Relaxed surfaces of KCrPO4F (Pna21)

Miller indices refer to the conventional cell with roughly a = 12.8 Å, b = 6.3 Å, c = 10.6 Å. A slab's termination, or an adsorbate's site, needn't be the most stable one. Unless it was free, the lattice is the bulk crystal's, which may come from another functional.

A (100) slab with H added as an adsorbate (8 Cr, 8 F, 1 H, 8 K, 32 O and 8 P atoms, net moment 25 μB), relaxed in r2SCAN+U with the first 19 atoms held:
65
Lattice="6.3388 0 0 0 10.5459 0 0 0 30.7344" pbc="T T F"
O 1.401 3.148 6.528
K 5.416 3.606 7.304
P 2.268 3.193 7.743
O 3.328 2.122 7.834
O 3.007 4.622 7.807
K 1.673 0.432 8.888
O 1.335 3.146 9.03
O 5.13 5.733 9.143
Cr 3.138 5.744 9.233
O 1.256 6.217 9.231
P 0.014 5.892 10.075
F 3.029 4.548 10.648
F 3.357 7.217 10.65
O 2.89 1.81 10.854
Cr 4.767 8.547 10.898
O 3.421 9.959 10.852
Cr 1.598 3.274 10.967
O 0.251 4.686 11.013
O 6.06 7.083 11.012
F 6.191 9.833 11.053
F 0.202 1.954 11.224
P 3.199 0.641 11.785
Cr 0.026 0.61 12.58
K 1.763 7.98 12.564
O 1.986 0.303 12.683
O 4.418 0.869 12.684
K 4.462 5.193 12.762
O 4.381 8.344 12.797
O 1.977 3.494 12.929
O 6.287 9.637 13.822
O 0.239 1.932 13.979
P 1.076 3.218 14.118
P 5.271 8.509 14.059
O 6.089 7.207 14.201
O 0.075 4.351 14.398
O 4.389 8.783 15.272
O 1.994 3.009 15.365
O 1.922 6.143 15.495
K 1.831 10.432 15.489
K 4.585 2.555 15.61
O 4.35 5.541 15.56
Cr 6.311 5.906 15.598
P 3.123 5.925 16.415
F 6.125 7.265 16.981
F 0.168 4.612 17.101
Cr 1.595 3.299 17.194
Cr 4.707 8.616 17.249
O 3.435 7.124 17.306
O 6.027 10.111 17.306
O 0.201 1.997 17.421
O 2.855 4.741 17.407
F 3.296 9.844 17.488
F 2.964 2.075 17.719
P 6.271 0.728 18.292
K 4.923 5.601 19.024
Cr 3.141 0.637 19.124
O 1.161 0.48 19.175
O 5.077 0.989 19.199
O 4.92 8.313 19.227
O 2.969 7.253 20.484
P 4.093 8.473 20.517
O 3.278 9.759 20.52
K 0.806 9.146 20.945
H 3.016 6.85 21.359
O 4.903 8.203 21.74

A (100) slab with H added as an adsorbate (8 Cr, 8 F, 1 H, 8 K, 32 O and 8 P atoms, net moment 25 μB), relaxed in r2SCAN+U with the first 19 atoms held:
65
Lattice="6.3388 0 0 0 10.5459 0 0 0 30.7344" pbc="T T F"
O 1.401 3.148 6.528
K 5.416 3.606 7.304
P 2.268 3.193 7.743
O 3.328 2.122 7.834
O 3.007 4.622 7.807
K 1.673 0.432 8.888
O 1.335 3.146 9.03
O 5.13 5.733 9.143
Cr 3.138 5.744 9.233
O 1.256 6.217 9.231
P 0.014 5.892 10.075
F 3.029 4.548 10.648
F 3.357 7.217 10.65
O 2.89 1.81 10.854
Cr 4.767 8.547 10.898
O 3.421 9.959 10.852
Cr 1.598 3.274 10.967
O 0.251 4.686 11.013
O 6.06 7.083 11.012
F 6.195 9.837 11.066
F 0.201 1.955 11.233
P 3.199 0.64 11.783
K 1.754 7.996 12.543
Cr 0.022 0.608 12.586
O 1.984 0.304 12.683
O 4.414 0.868 12.688
K 4.469 5.204 12.761
O 4.379 8.33 12.812
O 1.975 3.497 12.934
O 6.281 9.636 13.837
O 0.242 1.931 13.991
P 1.08 3.216 14.125
P 5.271 8.5 14.066
O 6.099 7.203 14.214
O 0.078 4.348 14.413
O 4.382 8.767 15.279
O 2.004 3.011 15.371
O 1.935 6.139 15.515
K 1.865 10.486 15.452
K 4.601 2.572 15.643
O 4.364 5.551 15.594
Cr 6.326 5.898 15.61
P 3.131 5.915 16.44
F 6.179 7.287 16.972
F 0.168 4.611 17.126
Cr 1.593 3.283 17.206
Cr 4.729 8.604 17.239
O 3.422 7.116 17.349
O 6.052 10.083 17.285
O 0.227 1.964 17.406
O 2.849 4.734 17.426
F 3.27 9.792 17.516
F 2.961 2.069 17.752
P 6.293 0.699 18.289
K 1.389 8.225 19.137
O 1.179 0.413 19.154
Cr 3.159 0.61 19.151
O 5.081 0.989 19.157
K 4.717 5.44 19.225
O 5.091 8.317 19.154
P 4.248 8.438 20.446
O 3.334 9.66 20.418
O 3.499 7.173 20.748
O 5.419 8.665 21.527
H 5.099 8.493 22.418

A (100) slab with H added as an adsorbate (8 Cr, 8 F, 1 H, 8 K, 32 O and 8 P atoms, net moment 25 μB), relaxed in r2SCAN+U with the first 19 atoms held:
65
Lattice="6.3388 0 0 0 10.5459 0 0 0 30.7344" pbc="T T F"
O 1.401 3.148 6.528
K 5.416 3.606 7.304
P 2.268 3.193 7.743
O 3.328 2.122 7.834
O 3.007 4.622 7.807
K 1.673 0.432 8.888
O 1.335 3.146 9.03
O 5.13 5.733 9.143
Cr 3.138 5.744 9.233
O 1.256 6.217 9.231
P 0.014 5.892 10.075
F 3.029 4.548 10.648
F 3.357 7.217 10.65
O 2.89 1.81 10.854
Cr 4.767 8.547 10.898
O 3.421 9.959 10.852
Cr 1.598 3.274 10.967
O 0.251 4.686 11.013
O 6.06 7.083 11.012
F 6.194 9.837 11.062
F 0.201 1.955 11.232
P 3.198 0.64 11.784
Cr 0.022 0.608 12.585
K 1.757 7.99 12.551
O 1.983 0.303 12.682
O 4.414 0.868 12.688
K 4.468 5.205 12.761
O 4.38 8.332 12.808
O 1.973 3.498 12.933
O 6.282 9.636 13.835
O 0.241 1.931 13.989
P 1.078 3.217 14.125
P 5.27 8.501 14.064
O 6.095 7.202 14.213
O 0.074 4.348 14.412
O 4.38 8.769 15.275
O 2.001 3.013 15.371
O 1.932 6.14 15.513
K 1.856 10.492 15.46
K 4.599 2.572 15.641
O 4.361 5.551 15.591
Cr 6.322 5.899 15.609
P 3.128 5.917 16.438
F 6.179 7.289 16.969
F 0.164 4.612 17.125
Cr 1.588 3.287 17.202
Cr 4.727 8.605 17.238
O 3.421 7.118 17.346
O 6.049 10.086 17.286
O 0.227 1.966 17.4
O 2.846 4.736 17.425
F 3.268 9.789 17.514
F 2.957 2.074 17.748
P 6.29 0.704 18.288
K 1.386 8.232 19.149
O 1.176 0.419 19.153
Cr 3.157 0.62 19.151
O 5.08 1 19.154
K 4.705 5.444 19.232
O 5.083 8.31 19.151
P 4.244 8.442 20.446
O 3.338 9.671 20.424
O 3.485 7.183 20.745
O 5.428 8.659 21.515
H 5.108 8.603 22.42

A (100) slab (8 Cr, 8 F, 8 K, 32 O and 8 P atoms, net moment 24 μB), relaxed in r2SCAN+U with the first 19 atoms held:
64
Lattice="6.3388 0 0 0 10.5459 0 0 0 30.7344" pbc="T T F"
O 1.401 3.148 6.528
K 5.416 3.606 7.304
P 2.268 3.193 7.743
O 3.328 2.122 7.834
O 3.007 4.622 7.807
K 1.673 0.432 8.888
O 1.335 3.146 9.03
O 5.13 5.733 9.143
Cr 3.138 5.744 9.233
O 1.256 6.217 9.231
P 0.014 5.892 10.075
F 3.029 4.548 10.648
F 3.357 7.217 10.65
O 2.89 1.81 10.854
Cr 4.767 8.547 10.898
O 3.421 9.959 10.852
Cr 1.598 3.274 10.967
O 0.251 4.686 11.013
O 6.06 7.083 11.012
F 6.181 9.834 11.038
F 0.2 1.957 11.224
P 3.199 0.642 11.785
Cr 0.024 0.609 12.578
K 1.77 7.937 12.591
O 1.984 0.301 12.678
O 4.418 0.866 12.683
K 4.465 5.164 12.769
O 4.384 8.349 12.772
O 1.983 3.473 12.932
O 6.298 9.624 13.798
O 0.235 1.922 13.985
P 5.272 8.508 14.046
P 1.079 3.204 14.121
O 6.078 7.199 14.182
O 0.087 4.344 14.391
O 4.389 8.794 15.25
O 1.994 2.991 15.374
K 1.859 10.407 15.427
O 4.359 5.536 15.536
O 1.933 6.144 15.473
Cr 6.318 5.904 15.591
K 4.611 2.641 15.68
P 3.138 5.934 16.397
F 6.153 7.281 16.94
F 0.168 4.601 17.08
Cr 1.596 3.315 17.192
O 6.079 10.1 17.246
O 3.45 7.142 17.267
Cr 4.762 8.589 17.269
O 0.229 1.987 17.421
O 2.861 4.743 17.379
F 3.321 9.929 17.501
F 2.957 2.089 17.788
P 6.303 0.694 18.255
Cr 3.169 0.479 19.023
O 5.053 0.939 19.109
O 1.191 0.452 19.156
O 5 8.392 19.164
K 4.643 5.616 19.284
O 2.992 7.329 20.307
P 4.041 8.405 20.441
O 3.297 9.823 20.39
K 0.902 8.82 20.934
O 4.9 8.336 21.659

A (100) slab with H added as an adsorbate (8 Cr, 8 F, 1 H, 8 K, 32 O and 8 P atoms, net moment 25 μB), relaxed in r2SCAN with the first 54 atoms held:
65
Lattice="6.3342 0 0 0 10.5378 0 0 0 30.7347" pbc="T T F"
O 1.398 3.144 6.533
K 5.41 3.61 7.301
P 2.265 3.19 7.747
O 3.328 2.121 7.838
O 3.001 4.621 7.812
K 1.673 0.426 8.888
O 1.334 3.143 9.036
O 5.125 5.723 9.146
Cr 3.136 5.741 9.235
O 1.258 6.217 9.237
P 0.014 5.887 10.077
F 3.024 4.543 10.645
F 3.356 7.211 10.651
O 2.887 1.807 10.853
Cr 4.763 8.539 10.903
O 3.417 9.947 10.856
Cr 1.596 3.27 10.966
O 0.25 4.678 11.013
O 6.054 7.076 11.016
F 0.189 1.942 11.218
F 6.192 9.812 11.223
P 3.181 0.618 11.792
K 1.743 8.019 12.59
O 1.959 0.316 12.685
Cr 6.327 0.622 12.656
O 4.39 0.9 12.688
K 4.425 5.332 12.785
O 1.986 3.467 12.896
O 4.376 8.347 12.859
O 6.229 9.703 13.935
O 0.206 1.994 13.98
P 1.087 3.256 14.118
P 5.247 8.525 14.117
O 0.106 4.434 14.299
O 6.128 7.263 14.254
O 4.348 8.736 15.339
K 1.909 0.063 15.45
O 1.958 3.078 15.375
O 1.944 6.168 15.547
K 4.591 2.75 15.645
O 4.375 5.585 15.55
Cr 0.007 5.891 15.578
P 3.153 5.887 16.443
F 0.143 4.543 17.011
F 6.145 7.211 17.017
O 0.28 1.807 17.219
O 6.084 9.947 17.222
Cr 1.571 3.27 17.332
Cr 4.738 8.539 17.269
O 2.917 4.678 17.379
O 3.448 7.076 17.382
F 2.978 1.942 17.584
F 3.31 9.812 17.589
P 6.32 0.618 18.158
Cr 3.177 0.59 19.015
O 5.099 0.927 19.036
K 1.434 8.153 19.047
O 1.205 0.375 19.072
O 5.107 8.348 19.192
K 4.7 5.489 19.258
O 3.33 9.751 20.364
P 4.244 8.516 20.475
O 3.496 7.26 20.778
O 5.302 8.783 21.642
H 5.702 9.659 21.578

A (100) slab with H added as an adsorbate (8 Cr, 8 F, 1 H, 8 K, 32 O and 8 P atoms, net moment 25 μB), relaxed in r2SCAN with the first 54 atoms held:
65
Lattice="6.3342 0 0 0 10.5378 0 0 0 30.7347" pbc="T T F"
O 1.398 3.144 6.533
K 5.41 3.61 7.301
P 2.265 3.19 7.747
O 3.328 2.121 7.838
O 3.001 4.621 7.812
K 1.673 0.426 8.888
O 1.334 3.143 9.036
O 5.125 5.723 9.146
Cr 3.136 5.741 9.235
O 1.258 6.217 9.237
P 0.014 5.887 10.077
F 3.024 4.543 10.645
F 3.356 7.211 10.651
O 2.887 1.807 10.853
Cr 4.763 8.539 10.903
O 3.417 9.947 10.856
Cr 1.596 3.27 10.966
O 0.25 4.678 11.013
O 6.054 7.076 11.016
F 0.189 1.942 11.218
F 6.192 9.812 11.223
P 3.181 0.618 11.792
K 1.743 8.019 12.59
O 1.959 0.316 12.685
Cr 6.327 0.622 12.656
O 4.39 0.9 12.688
K 4.425 5.332 12.785
O 1.986 3.467 12.896
O 4.376 8.347 12.859
O 6.229 9.703 13.935
O 0.206 1.994 13.98
P 1.087 3.256 14.118
P 5.247 8.525 14.117
O 0.106 4.434 14.299
O 6.128 7.263 14.254
O 4.348 8.736 15.339
K 1.909 0.063 15.45
O 1.958 3.078 15.375
O 1.944 6.168 15.547
K 4.591 2.75 15.645
O 4.375 5.585 15.55
Cr 0.007 5.891 15.578
P 3.153 5.887 16.443
F 0.143 4.543 17.011
F 6.145 7.211 17.017
O 0.28 1.807 17.219
O 6.084 9.947 17.222
Cr 1.571 3.27 17.332
Cr 4.738 8.539 17.269
O 2.917 4.678 17.379
O 3.448 7.076 17.382
F 2.978 1.942 17.584
F 3.31 9.812 17.589
P 6.32 0.618 18.158
Cr 3.189 0.589 19.016
O 5.098 0.931 19.026
O 1.215 0.382 19.061
K 4.833 5.505 19.118
O 5.054 8.244 19.182
K 1.401 8.257 19.262
O 3.404 9.76 20.378
P 4.49 8.682 20.556
O 3.593 7.327 20.921
O 5.529 8.858 21.583
H 3.465 7.296 21.876

A (100) slab with H added as an adsorbate (8 Cr, 8 F, 1 H, 8 K, 32 O and 8 P atoms, net moment 25 μB), relaxed in r2SCAN with the first 54 atoms held:
65
Lattice="6.3342 0 0 0 10.5378 0 0 0 30.7347" pbc="T T F"
O 1.398 3.144 6.533
K 5.41 3.61 7.301
P 2.265 3.19 7.747
O 3.328 2.121 7.838
O 3.001 4.621 7.812
K 1.673 0.426 8.888
O 1.334 3.143 9.036
O 5.125 5.723 9.146
Cr 3.136 5.741 9.235
O 1.258 6.217 9.237
P 0.014 5.887 10.077
F 3.024 4.543 10.645
F 3.356 7.211 10.651
O 2.887 1.807 10.853
Cr 4.763 8.539 10.903
O 3.417 9.947 10.856
Cr 1.596 3.27 10.966
O 0.25 4.678 11.013
O 6.054 7.076 11.016
F 0.189 1.942 11.218
F 6.192 9.812 11.223
P 3.181 0.618 11.792
K 1.743 8.019 12.59
O 1.959 0.316 12.685
Cr 6.327 0.622 12.656
O 4.39 0.9 12.688
K 4.425 5.332 12.785
O 1.986 3.467 12.896
O 4.376 8.347 12.859
O 6.229 9.703 13.935
O 0.206 1.994 13.98
P 1.087 3.256 14.118
P 5.247 8.525 14.117
O 0.106 4.434 14.299
O 6.128 7.263 14.254
O 4.348 8.736 15.339
K 1.909 0.063 15.45
O 1.958 3.078 15.375
O 1.944 6.168 15.547
K 4.591 2.75 15.645
O 4.375 5.585 15.55
Cr 0.007 5.891 15.578
P 3.153 5.887 16.443
F 0.143 4.543 17.011
F 6.145 7.211 17.017
O 0.28 1.807 17.219
O 6.084 9.947 17.222
Cr 1.571 3.27 17.332
Cr 4.738 8.539 17.269
O 2.917 4.678 17.379
O 3.448 7.076 17.382
F 2.978 1.942 17.584
F 3.31 9.812 17.589
P 6.32 0.618 18.158
Cr 3.181 0.592 19.02
O 5.096 0.933 19.025
O 1.21 0.379 19.064
K 1.406 8.179 19.076
K 4.696 5.483 19.235
O 5.101 8.317 19.201
O 3.34 9.747 20.38
P 4.227 8.495 20.462
O 3.432 7.26 20.76
O 5.363 8.739 21.572
H 4.986 8.892 22.443

A (100) slab (8 Cr, 8 F, 8 K, 32 O and 8 P atoms, net moment 24 μB), relaxed in r2SCAN with the first 54 atoms held:
64
Lattice="6.3342 0 0 0 10.5378 0 0 0 30.7347" pbc="T T F"
O 1.398 3.144 6.533
K 5.41 3.61 7.301
P 2.265 3.19 7.747
O 3.328 2.121 7.838
O 3.001 4.621 7.812
K 1.673 0.426 8.888
O 1.334 3.143 9.036
O 5.125 5.723 9.146
Cr 3.136 5.741 9.235
O 1.258 6.217 9.237
P 0.014 5.887 10.077
F 3.024 4.543 10.645
F 3.356 7.211 10.651
O 2.887 1.807 10.853
Cr 4.763 8.539 10.903
O 3.417 9.947 10.856
Cr 1.596 3.27 10.966
O 0.25 4.678 11.013
O 6.054 7.076 11.016
F 0.189 1.942 11.218
F 6.192 9.812 11.223
P 3.181 0.618 11.792
K 1.743 8.019 12.59
O 1.959 0.316 12.685
Cr 6.327 0.622 12.656
O 4.39 0.9 12.688
K 4.425 5.332 12.785
O 1.986 3.467 12.896
O 4.376 8.347 12.859
O 6.229 9.703 13.935
O 0.206 1.994 13.98
P 1.087 3.256 14.118
P 5.247 8.525 14.117
O 0.106 4.434 14.299
O 6.128 7.263 14.254
O 4.348 8.736 15.339
K 1.909 0.063 15.45
O 1.958 3.078 15.375
O 1.944 6.168 15.547
K 4.591 2.75 15.645
O 4.375 5.585 15.55
Cr 0.007 5.891 15.578
P 3.153 5.887 16.443
F 0.143 4.543 17.011
F 6.145 7.211 17.017
O 0.28 1.807 17.219
O 6.084 9.947 17.222
Cr 1.571 3.27 17.332
Cr 4.738 8.539 17.269
O 2.917 4.678 17.379
O 3.448 7.076 17.382
F 2.978 1.942 17.584
F 3.31 9.812 17.589
P 6.32 0.618 18.158
Cr 3.199 0.472 18.999
O 5.077 0.948 18.997
O 1.209 0.454 19.089
O 5.004 8.412 19.198
K 4.664 5.694 19.346
O 3.016 7.39 20.402
O 3.336 9.891 20.422
P 4.075 8.462 20.489
K 0.931 8.875 20.928
O 4.944 8.422 21.702

A (100) slab with H2O added as an adsorbate (8 Cr, 8 F, 2 H, 8 K, 33 O and 8 P atoms, net moment 24 μB), relaxed in r2SCAN+U with the first 19 atoms held:
67
Lattice="6.3388 0 0 0 10.5459 0 0 0 30.7344" pbc="T T F"
O 1.401 3.148 6.528
K 5.416 3.606 7.304
P 2.268 3.193 7.743
O 3.328 2.122 7.834
O 3.007 4.622 7.807
K 1.673 0.432 8.888
O 1.335 3.146 9.03
O 5.13 5.733 9.143
Cr 3.138 5.744 9.233
O 1.256 6.217 9.231
P 0.014 5.892 10.075
F 3.029 4.548 10.648
F 3.357 7.217 10.65
O 2.89 1.81 10.854
Cr 4.767 8.547 10.898
O 3.421 9.959 10.852
Cr 1.598 3.274 10.967
O 0.251 4.686 11.013
O 6.06 7.083 11.012
F 6.176 9.829 11.066
F 0.201 1.943 11.212
P 3.188 0.642 11.785
Cr 0.005 0.627 12.59
K 1.761 7.986 12.576
O 1.965 0.291 12.666
O 4.396 0.87 12.696
K 4.464 5.245 12.768
O 4.411 8.295 12.779
O 1.993 3.523 12.903
O 0.242 1.986 13.941
O 6.229 9.662 13.855
P 1.089 3.27 14.1
P 5.268 8.483 14.073
O 0.093 4.421 14.348
O 6.144 7.226 14.25
O 4.307 8.683 15.247
O 1.974 3.106 15.344
K 1.871 10.491 15.377
K 4.594 2.717 15.478
O 4.435 5.585 15.574
O 1.999 6.12 15.58
Cr 0.053 5.882 15.65
P 3.212 5.837 16.469
F 6.173 7.318 16.988
F 2.94 1.65 17.117
O 5.865 10.092 17.066
O 0.21 1.921 17.204
F 0.335 4.59 17.168
Cr 4.663 8.552 17.227
Cr 1.705 3.156 17.268
O 3.026 4.579 17.365
O 3.465 6.998 17.454
F 3.136 9.701 17.593
P 6.145 0.696 18.057
Cr 2.965 0.709 18.819
O 4.911 1.046 18.899
O 1.006 0.316 18.955
K 1.299 8.158 19.079
O 5.007 8.543 19.15
O 2.291 2.64 19.251
K 3.996 5.191 19.69
H 1.541 2.484 19.835
O 3.183 9.968 20.264
P 4.116 8.742 20.405
O 3.37 7.497 20.764
H 5.593 9.905 21.438
O 5.156 9.057 21.58

A (100) slab with H2O added as an adsorbate (8 Cr, 8 F, 2 H, 8 K, 33 O and 8 P atoms, net moment 24 μB), relaxed in r2SCAN+U with the first 19 atoms held:
67
Lattice="6.3388 0 0 0 10.5459 0 0 0 30.7344" pbc="T T F"
O 1.401 3.148 6.528
K 5.416 3.606 7.304
P 2.268 3.193 7.743
O 3.328 2.122 7.834
O 3.007 4.622 7.807
K 1.673 0.432 8.888
O 1.335 3.146 9.03
O 5.13 5.733 9.143
Cr 3.138 5.744 9.233
O 1.256 6.217 9.231
P 0.014 5.892 10.075
F 3.029 4.548 10.648
F 3.357 7.217 10.65
O 2.89 1.81 10.854
Cr 4.767 8.547 10.898
O 3.421 9.959 10.852
Cr 1.598 3.274 10.967
O 0.251 4.686 11.013
O 6.06 7.083 11.012
F 6.163 9.867 10.984
F 0.174 1.992 11.254
P 3.191 0.62 11.782
K 4.616 3.689 12.468
Cr 0.038 0.554 12.564
O 1.987 0.319 12.684
O 4.423 0.885 12.661
O 4.345 8.393 12.749
K 1.905 7.176 12.782
O 1.971 3.364 13.001
O 0.007 9.555 13.724
O 0.185 1.839 14.015
P 5.273 8.486 13.986
O 6.029 7.16 14.135
P 1.058 3.104 14.199
O 0.047 4.25 14.364
O 4.417 8.836 15.2
O 4.302 5.471 15.409
O 1.862 6.042 15.366
K 1.843 10.298 15.38
O 1.881 2.881 15.503
Cr 6.242 5.832 15.487
K 4.558 2.619 15.861
P 3.09 5.88 16.265
F 6.088 7.218 16.855
F 0.097 4.556 16.998
O 3.368 7.142 17.068
Cr 4.708 8.536 17.173
O 2.873 4.721 17.295
O 6.028 10.078 17.29
Cr 1.535 3.33 17.39
F 3.274 9.894 17.477
O 0.129 1.986 17.647
F 2.882 2.061 18.019
P 6.223 0.624 18.355
K 4.922 5.448 19.015
Cr 3.075 0.302 19.079
O 4.861 8.16 19.053
O 4.966 0.745 19.24
O 1.111 0.33 19.254
O 1.326 4.233 19.349
H 1.851 5.063 19.408
O 2.778 6.962 19.983
H 1.508 3.725 20.146
P 3.83 8.029 20.255
O 3.117 9.458 20.308
K 0.657 8.568 20.775
O 4.648 7.798 21.489

A (100) slab with H2O added as an adsorbate (8 Cr, 8 F, 2 H, 8 K, 33 O and 8 P atoms, net moment 24 μB), relaxed in r2SCAN+U with the first 19 atoms held:
67
Lattice="6.3388 0 0 0 10.5459 0 0 0 30.7344" pbc="T T F"
O 1.401 3.148 6.528
K 5.416 3.606 7.304
P 2.268 3.193 7.743
O 3.328 2.122 7.834
O 3.007 4.622 7.807
K 1.673 0.432 8.888
O 1.335 3.146 9.03
O 5.13 5.733 9.143
Cr 3.138 5.744 9.233
O 1.256 6.217 9.231
P 0.014 5.892 10.075
F 3.029 4.548 10.648
F 3.357 7.217 10.65
O 2.89 1.81 10.854
Cr 4.767 8.547 10.898
O 3.421 9.959 10.852
Cr 1.598 3.274 10.967
O 0.251 4.686 11.013
O 6.06 7.083 11.012
F 6.178 9.838 11.032
F 0.198 1.961 11.23
P 3.199 0.641 11.784
Cr 0.025 0.606 12.578
K 1.77 7.918 12.592
O 1.981 0.297 12.672
O 4.416 0.864 12.686
K 4.455 5.144 12.781
O 4.376 8.342 12.767
O 1.975 3.475 12.939
O 6.301 9.604 13.778
O 0.246 1.906 13.999
P 5.273 8.491 14.034
P 1.076 3.2 14.132
O 6.067 7.175 14.165
O 0.07 4.33 14.397
O 4.399 8.778 15.242
O 1.996 3.009 15.386
K 1.864 10.387 15.392
O 1.915 6.174 15.479
O 4.336 5.547 15.568
Cr 6.301 5.895 15.588
K 4.595 2.57 15.693
P 3.111 5.969 16.415
F 6.142 7.268 16.927
F 0.137 4.59 17.083
Cr 1.587 3.322 17.208
Cr 4.789 8.622 17.242
O 6.17 10.049 17.203
O 3.433 7.183 17.284
F 3.429 10.084 17.334
O 0.246 1.954 17.368
O 2.806 4.798 17.412
F 2.966 2.192 17.901
P 6.323 0.662 18.211
Cr 3.141 0.482 19.015
O 5.05 0.86 19.022
O 1.176 0.484 19.16
K 4.686 5.57 19.205
O 5.175 8.295 19.153
O 2.981 9.309 19.745
P 4.197 8.557 20.372
O 3.715 7.239 20.925
K 0.927 8.486 20.897
O 3.382 1.103 20.956
H 4.028 0.348 21.241
O 4.852 9.502 21.375
H 2.574 0.967 21.461

A (100) slab with NH3 added as an adsorbate (8 Cr, 8 F, 3 H, 8 K, 1 N, 32 O and 8 P atoms, net moment 24 μB), relaxed in r2SCAN+U with the first 19 atoms held:
68
Lattice="6.3388 0 0 0 10.5459 0 0 0 30.7344" pbc="T T F"
O 1.401 3.148 6.528
K 5.416 3.606 7.304
P 2.268 3.193 7.743
O 3.328 2.122 7.834
O 3.007 4.622 7.807
K 1.673 0.432 8.888
O 1.335 3.146 9.03
O 5.13 5.733 9.143
Cr 3.138 5.744 9.233
O 1.256 6.217 9.231
P 0.014 5.892 10.075
F 3.029 4.548 10.648
F 3.357 7.217 10.65
O 2.89 1.81 10.854
Cr 4.767 8.547 10.898
O 3.421 9.959 10.852
Cr 1.598 3.274 10.967
O 0.251 4.686 11.013
O 6.06 7.083 11.012
F 6.182 9.834 11.041
F 0.202 1.958 11.231
P 3.201 0.642 11.786
Cr 0.029 0.606 12.583
K 1.765 7.936 12.589
O 1.987 0.298 12.68
O 4.42 0.867 12.683
K 4.457 5.145 12.775
O 4.376 8.353 12.763
O 1.977 3.474 12.937
O 6.297 9.617 13.798
O 0.247 1.908 14
P 5.261 8.507 14.037
P 1.08 3.198 14.13
O 6.056 7.191 14.17
O 0.075 4.328 14.401
O 4.367 8.799 15.231
O 2.002 2.997 15.382
O 1.921 6.152 15.459
K 1.873 10.367 15.455
O 4.347 5.548 15.561
Cr 6.307 5.903 15.579
K 4.615 2.563 15.701
P 3.115 5.957 16.4
F 6.147 7.293 16.908
F 0.165 4.607 17.079
Cr 1.601 3.316 17.201
Cr 4.751 8.628 17.245
O 6.054 10.141 17.194
O 3.411 7.175 17.268
O 2.829 4.78 17.398
O 0.241 2.008 17.485
F 3.354 9.965 17.53
F 2.967 2.131 17.848
P 6.314 0.675 18.265
O 1.203 0.357 19.122
Cr 3.182 0.538 19.125
K 4.782 5.625 19.107
O 5.118 8.342 19.095
O 5.094 0.918 19.153
K 1.155 8.275 20.313
O 3.294 9.634 20.291
P 4.332 8.456 20.485
O 3.527 7.182 20.662
N 3.037 1.644 20.886
H 3.157 2.649 20.882
H 2.144 1.421 21.314
H 3.766 1.227 21.458
O 5.33 8.777 21.547

A (100) slab with NH3 added as an adsorbate (8 Cr, 8 F, 3 H, 8 K, 1 N, 32 O and 8 P atoms, net moment 24 μB), relaxed in r2SCAN+U with the first 19 atoms held:
68
Lattice="6.3388 0 0 0 10.5459 0 0 0 30.7344" pbc="T T F"
O 1.401 3.148 6.528
K 5.416 3.606 7.304
P 2.268 3.193 7.743
O 3.328 2.122 7.834
O 3.007 4.622 7.807
K 1.673 0.432 8.888
O 1.335 3.146 9.03
O 5.13 5.733 9.143
Cr 3.138 5.744 9.233
O 1.256 6.217 9.231
P 0.014 5.892 10.075
F 3.029 4.548 10.648
F 3.357 7.217 10.65
O 2.89 1.81 10.854
Cr 4.767 8.547 10.898
O 3.421 9.959 10.852
Cr 1.598 3.274 10.967
O 0.251 4.686 11.013
O 6.06 7.083 11.012
F 6.18 9.833 11.033
F 0.198 1.957 11.219
P 3.197 0.641 11.784
Cr 0.022 0.611 12.573
K 1.771 7.937 12.595
O 1.98 0.297 12.672
O 4.413 0.865 12.686
K 4.455 5.162 12.743
O 4.382 8.349 12.768
O 1.982 3.46 12.942
O 6.298 9.621 13.794
O 0.233 1.908 13.984
P 5.273 8.503 14.037
P 1.074 3.198 14.137
O 6.072 7.193 14.176
O 0.054 4.333 14.354
O 4.388 8.791 15.24
O 1.94 3.01 15.409
O 1.896 6.11 15.439
K 1.827 10.514 15.411
O 4.329 5.529 15.492
K 4.557 2.641 15.6
Cr 6.291 5.867 15.558
P 3.105 5.91 16.353
F 6.108 7.223 16.947
F 0.113 4.578 17.067
O 3.402 7.138 17.209
Cr 4.731 8.551 17.229
O 0.204 1.904 17.336
Cr 1.56 3.305 17.31
O 6.085 10.018 17.274
O 2.863 4.742 17.363
F 3.298 9.898 17.459
F 2.968 2.027 17.755
P 6.288 0.658 18.222
Cr 3.155 0.429 18.982
O 1.178 0.47 19.149
O 5.044 0.905 19.1
K 4.703 5.663 19.091
O 4.941 8.329 19.14
N 1.323 3.658 19.39
H 1.38 4.659 19.566
H 0.453 3.278 19.753
H 2.062 3.225 19.932
O 2.932 7.245 20.264
O 3.239 9.751 20.349
P 3.978 8.33 20.408
K 0.82 8.781 20.81
O 4.833 8.252 21.63
